Relaxed structures from a DFT study of the reaction Al(C2H5)3* → Al(C2H5)2* + C2H5* on Al-terminated θ-CuAl2(001) precovered with 2.2 acac per nm²

They can include metastable forms and reference structures, such as a clean host or a free molecule. Learned potentials proposed many of the starting structures, and made any amorphous part.

A slab (Al80C20Cu30H28O8), relaxed in rev-vdW-DF2 with the first 60 atoms held:
166
Lattice="13.5152 0 0 0 13.5152 0 0 0 27.5" pbc="T T F"
Al 2.275 0.068 6
Al 5.474 0.428 6
Al 13.447 2.275 6
Al 3.131 2.635 6
Al 7.681 2.771 6
Al 10.88 3.131 6
Al 5.338 4.978 6
Al 8.537 5.338 6
Al 13.087 5.474 6
Al 2.771 5.834 6
Al 10.744 7.681 6
Al 0.428 8.041 6
Al 4.978 8.177 6
Al 8.177 8.537 6
Al 2.635 10.384 6
Al 5.834 10.744 6
Al 10.384 10.88 6
Al 0.068 11.24 6
Al 8.041 13.087 6
Al 11.24 13.447 6
Cu 0 0 7.218
Cu 9.461 1.352 7.218
Cu 5.406 2.703 7.218
Cu 1.352 4.055 7.218
Cu 10.812 5.406 7.218
Cu 6.758 6.758 7.218
Cu 2.703 8.109 7.218
Cu 12.164 9.461 7.218
Cu 8.109 10.812 7.218
Cu 4.055 12.164 7.218
Al 3.987 0.924 8.435
Al 7.186 1.284 8.435
Al 11.736 1.419 8.435
Al 1.419 1.779 8.435
Al 9.393 3.627 8.435
Al 12.591 3.987 8.435
Al 3.627 4.122 8.435
Al 6.826 4.482 8.435
Al 1.284 6.33 8.435
Al 4.482 6.69 8.435
Al 9.033 6.826 8.435
Al 12.232 7.186 8.435
Al 6.69 9.033 8.435
Al 9.889 9.393 8.435
Al 0.924 9.529 8.435
Al 4.122 9.889 8.435
Al 12.096 11.736 8.435
Al 1.779 12.096 8.435
Al 6.33 12.232 8.435
Al 9.529 12.591 8.435
Cu 0 0 9.653
Cu 9.461 1.352 9.653
Cu 5.406 2.703 9.653
Cu 1.352 4.055 9.653
Cu 10.812 5.406 9.653
Cu 6.758 6.758 9.653
Cu 2.703 8.109 9.653
Cu 12.164 9.461 9.653
Cu 8.109 10.812 9.653
Cu 4.055 12.164 9.653
Al 2.279 0.061 10.773
Al 5.499 0.404 10.814
Al 3.106 2.61 10.814
Al 7.705 2.796 10.814
Al 5.313 5.002 10.814
Al 8.532 5.345 10.772
Al 2.764 5.83 10.772
Al 10.626 7.691 10.773
Al 0.418 7.924 10.772
Al 10.393 10.997 10.774
Al 0.184 11.232 10.773
Al 8.048 13.092 10.772
Al 11.27 0.053 10.917
Al 13.44 2.273 10.93
Al 10.885 3.134 10.93
Al 13.056 5.354 10.917
Al 4.975 8.183 10.93
Al 8.055 8.568 10.918
Al 2.755 10.354 10.917
Al 5.836 10.739 10.93
Cu 9.433 1.386 12.078
Cu 5.405 2.704 12.115
Cu 1.376 4.021 12.078
Cu 6.722 6.732 12.078
Cu 4.088 12.19 12.078
Cu 0.012 0.008 12.182
Cu 10.798 5.4 12.181
Cu 2.709 8.096 12.181
Cu 12.162 9.462 12.18
Cu 8.101 10.825 12.182
Al 12.388 7.136 12.944
Al 9.836 9.235 12.946
Al 0.973 9.686 12.944
Al 11.937 11.788 12.946
Al 3.851 1 13.014
Al 7.109 1.148 13.014
Al 3.7 4.257 13.015
Al 6.96 4.408 13.014
Al 1.665 6.15 13.286
Al 8.852 6.443 13.287
Al 1.958 12.479 13.289
Al 9.144 12.772 13.289
Al 11.652 1.45 13.386
Al 1.324 1.849 13.39
Al 9.488 3.559 13.391
Al 12.672 3.957 13.387
Al 4.549 6.784 13.39
Al 6.658 8.95 13.388
Al 4.151 9.97 13.386
Al 6.26 12.136 13.392
O 0.091 6.52 14.222
O 9.22 8.016 14.224
O 1.589 10.904 14.223
O 10.718 12.404 14.224
C 11.14 0.198 14.963
O 0.856 2.517 15.009
O 9.946 2.895 15.014
C 13.179 5.213 14.961
O 5.215 7.249 15.011
C 7.912 8.44 14.963
C 2.897 10.48 14.961
O 5.594 11.675 15.014
H 11.207 6.062 15.378
H 2.054 8.505 15.382
H 8.756 10.414 15.383
H 13.116 12.874 15.386
C 9.919 0.627 15.702
C 9.42 1.895 15.736
C 1.382 3.515 15.735
C 0.882 4.783 15.703
C 6.213 6.722 15.735
C 7.481 7.221 15.704
C 3.326 11.7 15.701
C 4.593 12.2 15.735
H 5.37 0.67 15.94
H 3.365 2.735 15.941
H 7.437 2.677 15.94
H 5.428 4.74 15.941
C 12.072 5.635 15.914
C 2.479 9.373 15.916
C 8.331 9.547 15.917
C 12.247 13.297 15.918
H 1.322 5.513 16.399
H 8.211 6.781 16.399
H 2.595 12.14 16.395
H 9.478 13.411 16.395
H 12.6 0.669 16.467
H 11.712 4.751 16.463
H 3.365 9.017 16.465
H 7.445 9.904 16.466
C 8.243 2.28 16.583
C 2.556 3.127 16.583
C 5.825 5.547 16.583
H 12.435 6.383 16.642
H 9.078 9.185 16.646
H 1.731 9.736 16.645
H 11.886 12.549 16.648
C 4.978 13.376 16.583
H 4.129 0.243 17.165
H 7.857 1.431 17.161
H 2.938 3.973 17.168
H 6.672 5.162 17.165
H 2.27 2.311 17.267
H 8.527 3.091 17.273
H 5.012 5.833 17.27
H 5.792 13.093 17.269

A slab (Al80C20Cu30H28O8), relaxed in rev-vdW-DF2 with the first 60 atoms held:
166
Lattice="13.5152 0 0 0 13.5152 0 0 0 27.5" pbc="T T F"
Al 2.275 0.068 6
Al 5.474 0.428 6
Al 13.447 2.275 6
Al 3.131 2.635 6
Al 7.681 2.771 6
Al 10.88 3.131 6
Al 5.338 4.978 6
Al 8.537 5.338 6
Al 13.087 5.474 6
Al 2.771 5.834 6
Al 10.744 7.681 6
Al 0.428 8.041 6
Al 4.978 8.177 6
Al 8.177 8.537 6
Al 2.635 10.384 6
Al 5.834 10.744 6
Al 10.384 10.88 6
Al 0.068 11.24 6
Al 8.041 13.087 6
Al 11.24 13.447 6
Cu 0 0 7.218
Cu 9.461 1.352 7.218
Cu 5.406 2.703 7.218
Cu 1.352 4.055 7.218
Cu 10.812 5.406 7.218
Cu 6.758 6.758 7.218
Cu 2.703 8.109 7.218
Cu 12.164 9.461 7.218
Cu 8.109 10.812 7.218
Cu 4.055 12.164 7.218
Al 3.987 0.924 8.435
Al 7.186 1.284 8.435
Al 11.736 1.419 8.435
Al 1.419 1.779 8.435
Al 9.393 3.627 8.435
Al 12.591 3.987 8.435
Al 3.627 4.122 8.435
Al 6.826 4.482 8.435
Al 1.284 6.33 8.435
Al 4.482 6.69 8.435
Al 9.033 6.826 8.435
Al 12.232 7.186 8.435
Al 6.69 9.033 8.435
Al 9.889 9.393 8.435
Al 0.924 9.529 8.435
Al 4.122 9.889 8.435
Al 12.096 11.736 8.435
Al 1.779 12.096 8.435
Al 6.33 12.232 8.435
Al 9.529 12.591 8.435
Cu 0 0 9.653
Cu 9.461 1.352 9.653
Cu 5.406 2.703 9.653
Cu 1.352 4.055 9.653
Cu 10.812 5.406 9.653
Cu 6.758 6.758 9.653
Cu 2.703 8.109 9.653
Cu 12.164 9.461 9.653
Cu 8.109 10.812 9.653
Cu 4.055 12.164 9.653
Al 7.71 2.795 10.745
Al 0.405 7.953 10.716
Al 10.419 10.943 10.722
Al 2.308 0.111 10.751
Al 5.338 4.979 10.825
Al 8.535 5.321 10.75
Al 2.801 5.817 10.765
Al 5.038 8.169 10.805
Al 2.548 10.44 10.791
Al 5.87 10.751 10.805
Al 5.465 0.444 10.924
Al 13.415 2.289 10.899
Al 3.152 2.662 10.852
Al 10.871 3.13 10.926
Al 13.068 5.412 10.885
Al 10.697 7.676 10.853
Al 8.025 13.105 10.867
Al 11.298 13.486 10.883
Al 8.11 8.544 10.952
Al 13.506 11.261 10.978
Cu 0.069 0.014 12.105
Cu 10.771 5.405 12.086
Cu 6.767 6.727 12.079
Cu 2.79 8.121 12.071
Cu 8.11 10.792 12.121
Cu 4.113 12.179 12.129
Cu 9.546 1.311 12.182
Cu 5.386 2.705 12.155
Cu 1.331 4.034 12.2
Cu 12.176 9.406 12.162
Al 4.296 9.844 12.833
Al 7.262 1.364 13.037
Al 1.705 1.705 13.037
Al 6.971 4.434 13.022
Al 0.958 9.381 13.016
Al 9.917 9.4 13.026
Al 9.765 12.403 12.997
Al 3.712 4.407 13.06
Al 1.49 6.374 13.101
Al 12.421 7.07 13.13
Al 8.945 6.613 13.182
Al 1.894 12.22 13.155
Al 9.446 3.605 13.339
Al 6.388 12.027 13.297
Al 11.822 1.226 13.412
Al 12.638 4.226 13.354
Al 4.656 6.929 13.369
Al 4.146 0.827 13.462
Al 12.26 11.826 13.64
Al 6.614 9.206 13.987
O 1.337 10.755 14.215
O 6.7 0.089 14.281
O 9.337 8.104 14.252
O 11.913 2.848 14.366
O 12.445 5.6 14.641
O 12.259 0.088 14.854
O 5.548 7.702 14.912
O 6.244 10.991 14.863
C 10.579 3.244 15.026
C 0.123 11.203 15.044
C 5.446 0.425 15.062
C 8.181 8.565 15.149
H 9.883 1.175 15.296
H 6.061 2.5 15.354
H 13.065 9.138 15.444
H 9.181 10.47 15.547
C 13.346 0.065 15.674
H 0.436 2.129 15.706
C 11.565 5.513 15.698
H 5.319 5.139 15.809
C 6.366 7.008 15.774
C 5.361 11.47 15.821
C 0.546 12.43 15.766
C 10.06 2.092 15.877
C 10.747 4.452 15.867
C 7.664 7.377 15.884
C 5.021 12.777 15.885
C 5.774 1.617 15.951
C 13.329 10.059 15.992
H 11.362 7.613 16.061
C 8.791 9.592 16.093
H 4.203 9.688 16.135
H 9.086 2.395 16.295
C 0.187 1.315 16.409
H 4.887 1.896 16.541
C 5.716 5.89 16.515
H 1.386 12.381 16.471
H 6.596 1.376 16.65
C 11.626 6.692 16.611
H 8.304 6.851 16.605
H 0.676 9.837 16.649
H 12.469 10.325 16.627
H 10.73 1.848 16.719
H 10.096 4.488 16.746
H 9.615 9.156 16.687
C 4.802 10.412 16.716
H 4.301 13.039 16.666
H 8.026 9.966 16.79
H 12.856 1.678 17.012
H 12.646 6.827 17.007
H 1.049 1.136 17.065
H 4.856 6.262 17.096
H 6.427 5.401 17.193
H 5.609 9.84 17.204
H 10.929 6.583 17.453
H 4.163 10.852 17.493

A slab (Al80C20Cu30H28O8), relaxed in rev-vdW-DF2 with the first 60 atoms held:
166
Lattice="13.5152 0 0 0 13.5152 0 0 0 27.5" pbc="T T F"
Al 2.275 0.068 6
Al 5.474 0.428 6
Al 13.447 2.275 6
Al 3.131 2.635 6
Al 7.681 2.771 6
Al 10.88 3.131 6
Al 5.338 4.978 6
Al 8.537 5.338 6
Al 13.087 5.474 6
Al 2.771 5.834 6
Al 10.744 7.681 6
Al 0.428 8.041 6
Al 4.978 8.177 6
Al 8.177 8.537 6
Al 2.635 10.384 6
Al 5.834 10.744 6
Al 10.384 10.88 6
Al 0.068 11.24 6
Al 8.041 13.087 6
Al 11.24 13.447 6
Cu 0 0 7.218
Cu 9.461 1.352 7.218
Cu 5.406 2.703 7.218
Cu 1.352 4.055 7.218
Cu 10.812 5.406 7.218
Cu 6.758 6.758 7.218
Cu 2.703 8.109 7.218
Cu 12.164 9.461 7.218
Cu 8.109 10.812 7.218
Cu 4.055 12.164 7.218
Al 3.987 0.924 8.435
Al 7.186 1.284 8.435
Al 11.736 1.419 8.435
Al 1.419 1.779 8.435
Al 9.393 3.627 8.435
Al 12.591 3.987 8.435
Al 3.627 4.122 8.435
Al 6.826 4.482 8.435
Al 1.284 6.33 8.435
Al 4.482 6.69 8.435
Al 9.033 6.826 8.435
Al 12.232 7.186 8.435
Al 6.69 9.033 8.435
Al 9.889 9.393 8.435
Al 0.924 9.529 8.435
Al 4.122 9.889 8.435
Al 12.096 11.736 8.435
Al 1.779 12.096 8.435
Al 6.33 12.232 8.435
Al 9.529 12.591 8.435
Cu 0 0 9.653
Cu 9.461 1.352 9.653
Cu 5.406 2.703 9.653
Cu 1.352 4.055 9.653
Cu 10.812 5.406 9.653
Cu 6.758 6.758 9.653
Cu 2.703 8.109 9.653
Cu 12.164 9.461 9.653
Cu 8.109 10.812 9.653
Cu 4.055 12.164 9.653
Al 2.309 0.111 10.749
Al 7.71 2.796 10.743
Al 0.406 7.955 10.717
Al 10.42 10.944 10.722
Al 5.34 4.98 10.823
Al 8.536 5.321 10.75
Al 2.803 5.818 10.765
Al 5.039 8.17 10.805
Al 2.552 10.44 10.793
Al 5.872 10.751 10.806
Al 5.466 0.445 10.924
Al 13.416 2.29 10.899
Al 3.153 2.664 10.852
Al 10.871 3.131 10.925
Al 13.069 5.413 10.884
Al 10.698 7.677 10.852
Al 8.026 13.106 10.867
Al 11.299 13.486 10.882
Al 8.111 8.545 10.953
Al 13.509 11.261 10.977
Cu 0.071 0.016 12.104
Cu 10.772 5.406 12.085
Cu 6.77 6.727 12.078
Cu 2.795 8.122 12.072
Cu 8.112 10.793 12.122
Cu 4.117 12.18 12.129
Cu 9.549 1.312 12.182
Cu 5.386 2.707 12.154
Cu 1.333 4.036 12.201
Cu 12.18 9.407 12.162
Al 4.301 9.845 12.838
Al 7.265 1.371 13.036
Al 1.708 1.705 13.032
Al 6.971 4.435 13.024
Al 0.963 9.386 13.015
Al 9.92 9.401 13.022
Al 9.767 12.405 12.996
Al 3.717 4.415 13.059
Al 1.492 6.377 13.099
Al 12.423 7.07 13.128
Al 8.947 6.616 13.181
Al 1.898 12.226 13.155
Al 9.446 3.606 13.338
Al 6.393 12.034 13.298
Al 11.823 1.23 13.408
Al 12.64 4.227 13.352
Al 4.665 6.937 13.375
Al 4.148 0.827 13.461
Al 12.264 11.831 13.639
Al 6.621 9.217 13.995
O 1.34 10.76 14.215
O 6.703 0.099 14.28
O 9.343 8.107 14.251
O 11.914 2.852 14.364
O 12.448 5.604 14.638
O 12.261 0.094 14.852
O 5.562 7.709 14.916
O 6.256 11.002 14.867
C 10.58 3.248 15.025
C 0.127 11.21 15.043
C 5.449 0.433 15.063
C 8.193 8.575 15.15
H 9.884 1.179 15.3
H 6.056 2.511 15.347
H 13.071 9.146 15.446
H 9.211 10.475 15.532
C 13.348 0.072 15.671
H 0.43 2.138 15.703
C 11.563 5.519 15.692
H 5.337 5.148 15.818
C 6.381 7.018 15.781
C 5.375 11.48 15.828
C 0.551 12.439 15.763
C 5.774 1.63 15.947
C 10.064 2.098 15.879
C 10.746 4.459 15.862
C 7.677 7.391 15.892
C 5.03 12.786 15.89
H 11.353 7.62 16.045
C 13.335 10.068 15.992
C 8.813 9.605 16.086
H 4.228 9.694 16.155
H 9.091 2.401 16.3
C 0.189 1.323 16.406
H 4.887 1.907 16.538
C 5.734 5.899 16.523
H 1.391 12.389 16.468
H 6.598 1.394 16.645
C 11.619 6.703 16.6
H 8.319 6.869 16.614
H 0.683 9.846 16.648
H 12.475 10.334 16.628
H 10.737 1.856 16.72
H 10.092 4.498 16.738
H 9.634 9.164 16.68
C 4.827 10.423 16.73
H 4.313 13.047 16.673
H 8.053 9.992 16.781
H 12.863 1.683 17.017
H 12.638 6.844 16.996
H 1.057 1.145 17.054
H 4.875 6.269 17.107
H 6.449 5.41 17.199
H 5.639 9.856 17.215
H 10.921 6.595 17.441
H 4.191 10.862 17.51

A slab (Al80C20Cu30H28O8), relaxed in rev-vdW-DF2 with the first 60 atoms held:
166
Lattice="13.5152 0 0 0 13.5152 0 0 0 27.5" pbc="T T F"
Al 2.275 0.068 6
Al 5.474 0.428 6
Al 13.447 2.275 6
Al 3.131 2.635 6
Al 7.681 2.771 6
Al 10.88 3.131 6
Al 5.338 4.978 6
Al 8.537 5.338 6
Al 13.087 5.474 6
Al 2.771 5.834 6
Al 10.744 7.681 6
Al 0.428 8.041 6
Al 4.978 8.177 6
Al 8.177 8.537 6
Al 2.635 10.384 6
Al 5.834 10.744 6
Al 10.384 10.88 6
Al 0.068 11.24 6
Al 8.041 13.087 6
Al 11.24 13.447 6
Cu 0 0 7.218
Cu 9.461 1.352 7.218
Cu 5.406 2.703 7.218
Cu 1.352 4.055 7.218
Cu 10.812 5.406 7.218
Cu 6.758 6.758 7.218
Cu 2.703 8.109 7.218
Cu 12.164 9.461 7.218
Cu 8.109 10.812 7.218
Cu 4.055 12.164 7.218
Al 3.987 0.924 8.435
Al 7.186 1.284 8.435
Al 11.736 1.419 8.435
Al 1.419 1.779 8.435
Al 9.393 3.627 8.435
Al 12.591 3.987 8.435
Al 3.627 4.122 8.435
Al 6.826 4.482 8.435
Al 1.284 6.33 8.435
Al 4.482 6.69 8.435
Al 9.033 6.826 8.435
Al 12.232 7.186 8.435
Al 6.69 9.033 8.435
Al 9.889 9.393 8.435
Al 0.924 9.529 8.435
Al 4.122 9.889 8.435
Al 12.096 11.736 8.435
Al 1.779 12.096 8.435
Al 6.33 12.232 8.435
Al 9.529 12.591 8.435
Cu 0 0 9.653
Cu 9.461 1.352 9.653
Cu 5.406 2.703 9.653
Cu 1.352 4.055 9.653
Cu 10.812 5.406 9.653
Cu 6.758 6.758 9.653
Cu 2.703 8.109 9.653
Cu 12.164 9.461 9.653
Cu 8.109 10.812 9.653
Cu 4.055 12.164 9.653
Al 8.531 5.294 10.741
Al 10.411 10.966 10.715
Al 2.304 0.081 10.774
Al 3.145 2.629 10.815
Al 7.713 2.77 10.756
Al 10.92 3.123 10.805
Al 5.292 4.99 10.796
Al 2.738 5.843 10.828
Al 0.429 8.02 10.83
Al 5.016 8.169 10.8
Al 2.566 10.41 10.826
Al 5.86 10.747 10.808
Al 5.449 0.415 10.928
Al 13.454 2.297 10.902
Al 13.094 5.463 10.906
Al 10.706 7.708 10.852
Al 0.037 11.252 10.918
Al 8.025 13.091 10.865
Al 11.309 13.503 10.934
Al 8.101 8.561 10.961
Cu 0.054 0.015 12.092
Cu 5.433 2.661 12.135
Cu 10.763 5.449 12.055
Cu 6.776 6.699 12.072
Cu 2.73 8.109 12.116
Cu 12.18 9.426 12.111
Cu 8.09 10.802 12.131
Cu 9.544 1.303 12.18
Cu 1.371 4.093 12.198
Cu 4.074 12.155 12.158
Al 4.306 9.822 12.863
Al 7.275 1.314 13.032
Al 1.678 1.712 13.026
Al 6.995 4.415 13.016
Al 9.714 12.456 13.032
Al 9.511 3.581 13.147
Al 3.807 4.209 13.053
Al 8.989 6.764 13.08
Al 9.962 9.516 13.052
Al 12.502 4.02 13.215
Al 12.44 7.051 13.228
Al 1.827 12.198 13.191
Al 0.853 9.252 13.274
Al 6.351 12.007 13.318
Al 11.844 1.425 13.402
Al 4.74 6.963 13.368
Al 12.197 11.705 13.38
Al 4.12 0.827 13.46
Al 2.122 6.132 13.531
Al 6.639 9.245 14.054
O 9.397 8.179 14.24
O 6.677 0.08 14.282
O 1.166 10.793 14.276
O 12.425 5.538 14.433
O 0.204 7.867 14.377
O 5.626 7.694 14.945
O 6.278 11.01 14.92
O 12.175 0.585 14.987
C 13.45 11.441 14.985
C 5.425 0.429 15.061
C 1.194 7 15.156
C 8.246 8.59 15.162
H 6.037 2.51 15.32
H 2.67 8.616 15.267
C 13.33 0.375 15.629
H 9.227 10.494 15.609
C 0.47 12.693 15.589
H 12.618 9.531 15.69
H 0.478 2.42 15.751
H 5.408 5.119 15.752
C 12.84 5.482 15.757
C 6.472 6.98 15.764
C 5.757 1.635 15.931
C 7.765 7.368 15.864
C 2.122 7.926 15.928
C 5.408 11.495 15.886
C 5.026 12.792 15.914
C 0.437 6.146 16.102
C 8.865 9.589 16.13
C 12.96 10.502 16.076
H 11.74 3.701 16.24
H 1.357 12.586 16.232
H 4.427 9.635 16.322
C 0.35 1.541 16.409
H 4.874 1.919 16.525
C 5.855 5.824 16.476
H 2.872 7.321 16.462
H 6.587 1.407 16.625
C 11.924 4.711 16.645
H 8.43 6.83 16.553
H 12.109 10.992 16.576
H 10.942 5.211 16.705
H 1.566 8.525 16.67
H 9.716 9.136 16.672
H 4.318 13.058 16.704
H 0.226 10.325 16.838
H 1.316 1.308 16.877
H 8.119 9.92 16.868
C 4.938 10.457 16.851
H 6.6 5.289 17.079
H 0.768 6.11 17.144
H 5.036 6.166 17.131
H 13.146 1.831 17.192
H 5.79 10.007 17.389
H 4.247 10.886 17.588
H 12.339 4.62 17.658

A slab (Al80C20Cu30H28O8), relaxed in rev-vdW-DF2 with the first 60 atoms held:
166
Lattice="13.5152 0 0 0 13.5152 0 0 0 25" pbc="T T F"
Al 2.275 0.068 6
Al 5.474 0.428 6
Al 13.447 2.275 6
Al 3.131 2.635 6
Al 7.681 2.771 6
Al 10.88 3.131 6
Al 5.338 4.978 6
Al 8.537 5.338 6
Al 13.087 5.474 6
Al 2.771 5.834 6
Al 10.744 7.681 6
Al 0.428 8.041 6
Al 4.978 8.177 6
Al 8.177 8.537 6
Al 2.635 10.384 6
Al 5.834 10.744 6
Al 10.384 10.88 6
Al 0.068 11.24 6
Al 8.041 13.087 6
Al 11.24 13.447 6
Cu 0 0 7.218
Cu 9.461 1.352 7.218
Cu 5.406 2.703 7.218
Cu 1.352 4.055 7.218
Cu 10.812 5.406 7.218
Cu 6.758 6.758 7.218
Cu 2.703 8.109 7.218
Cu 12.164 9.461 7.218
Cu 8.109 10.812 7.218
Cu 4.055 12.164 7.218
Al 3.987 0.924 8.435
Al 7.186 1.284 8.435
Al 11.736 1.419 8.435
Al 1.419 1.779 8.435
Al 9.393 3.627 8.435
Al 12.591 3.987 8.435
Al 3.627 4.122 8.435
Al 6.826 4.482 8.435
Al 1.284 6.33 8.435
Al 4.482 6.69 8.435
Al 9.033 6.826 8.435
Al 12.232 7.186 8.435
Al 6.69 9.033 8.435
Al 9.889 9.393 8.435
Al 0.924 9.529 8.435
Al 4.122 9.889 8.435
Al 12.096 11.736 8.435
Al 1.779 12.096 8.435
Al 6.33 12.232 8.435
Al 9.529 12.591 8.435
Cu 0 0 9.653
Cu 9.461 1.352 9.653
Cu 5.406 2.703 9.653
Cu 1.352 4.055 9.653
Cu 10.812 5.406 9.653
Cu 6.758 6.758 9.653
Cu 2.703 8.109 9.653
Cu 12.164 9.461 9.653
Cu 8.109 10.812 9.653
Cu 4.055 12.164 9.653
Al 2.862 5.818 10.702
Al 10.642 7.669 10.738
Al 0.167 11.229 10.729
Al 2.291 0.11 10.776
Al 5.546 0.435 10.792
Al 3.135 2.628 10.819
Al 10.844 3.134 10.82
Al 8.524 5.345 10.805
Al 0.436 7.952 10.828
Al 4.989 8.197 10.819
Al 5.871 10.755 10.844
Al 10.396 10.943 10.808
Al 13.41 2.299 10.908
Al 7.714 2.792 10.896
Al 5.455 4.974 10.923
Al 13.04 5.359 10.935
Al 8.111 8.56 10.873
Al 2.704 10.375 10.861
Al 8.134 13.075 10.921
Al 11.264 13.514 10.895
Cu 0.007 0.071 12.131
Cu 5.442 2.769 12.144
Cu 1.334 4.048 12.069
Cu 6.731 6.782 12.06
Cu 4.085 12.185 12.107
Cu 9.514 1.315 12.177
Cu 10.767 5.381 12.166
Cu 2.711 8.154 12.159
Cu 12.129 9.393 12.152
Cu 8.182 10.815 12.201
Al 3.616 4.336 12.931
Al 12.078 11.701 12.898
Al 3.903 0.974 13.025
Al 12.347 7.11 12.957
Al 9.821 9.034 12.983
Al 0.944 9.703 13.03
Al 6.342 12.434 13.046
Al 4.339 9.893 13.072
Al 1.824 12.164 13.07
Al 7.237 1.427 13.232
Al 1.615 6.24 13.157
Al 1.419 1.825 13.303
Al 4.56 6.966 13.332
Al 8.759 6.225 13.352
Al 6.808 8.987 13.363
Al 11.721 1.235 13.499
Al 10.1 3.374 13.472
Al 9.228 12.641 13.591
Al 12.824 3.877 13.669
Al 6.122 4.805 13.924
O 0.131 6.598 14.216
O 7.917 4.881 14.328
O 9.139 7.789 14.287
O 10.975 12.226 14.261
O 0.645 2.741 14.805
C 8.669 3.733 14.929
O 5.49 6.411 14.904
C 13.231 5.372 15.047
C 7.914 8.477 15.024
H 0.085 12.651 14.955
C 7.769 2.526 15.133
H 9.155 10.291 15.137
C 11.534 13.395 15.086
O 5.709 3.674 15.334
O 8.568 12.869 15.258
H 8.335 1.68 15.538
H 11.319 6.33 15.497
C 6.439 2.616 15.562
H 4.767 1.284 15.71
C 1.293 3.572 15.684
C 12.848 12.931 15.707
H 3.257 2.752 15.768
C 0.908 4.867 15.779
C 8.568 9.622 15.786
C 12.203 5.922 16.017
C 6.181 6.804 16.035
C 7.281 7.592 16.048
C 10.608 0.134 16.218
H 6.325 0.543 16.178
C 5.732 1.463 16.212
H 9.701 5.136 16.235
H 13.277 0.242 16.297
C 9.143 4.194 16.305
H 7.796 10.251 16.256
C 9.304 13.296 16.309
C 2.416 2.961 16.447
H 12.681 12.068 16.377
H 1.402 5.509 16.522
H 12.642 6.734 16.626
H 9.241 9.237 16.574
H 11.865 5.127 16.696
H 9.798 3.431 16.755
H 2.11 2.004 16.9
H 8.282 4.357 16.979
H 11.087 0.502 17.129
H 7.703 7.702 17.057
H 2.776 3.642 17.23
H 5.558 5.115 17.206
H 5.509 1.72 17.262
C 5.597 6.212 17.282
H 4.557 6.561 17.395
C 8.57 13.334 17.621
H 7.826 0.629 17.66
H 8.026 12.387 17.768
H 6.167 6.502 18.173
H 9.267 13.472 18.457
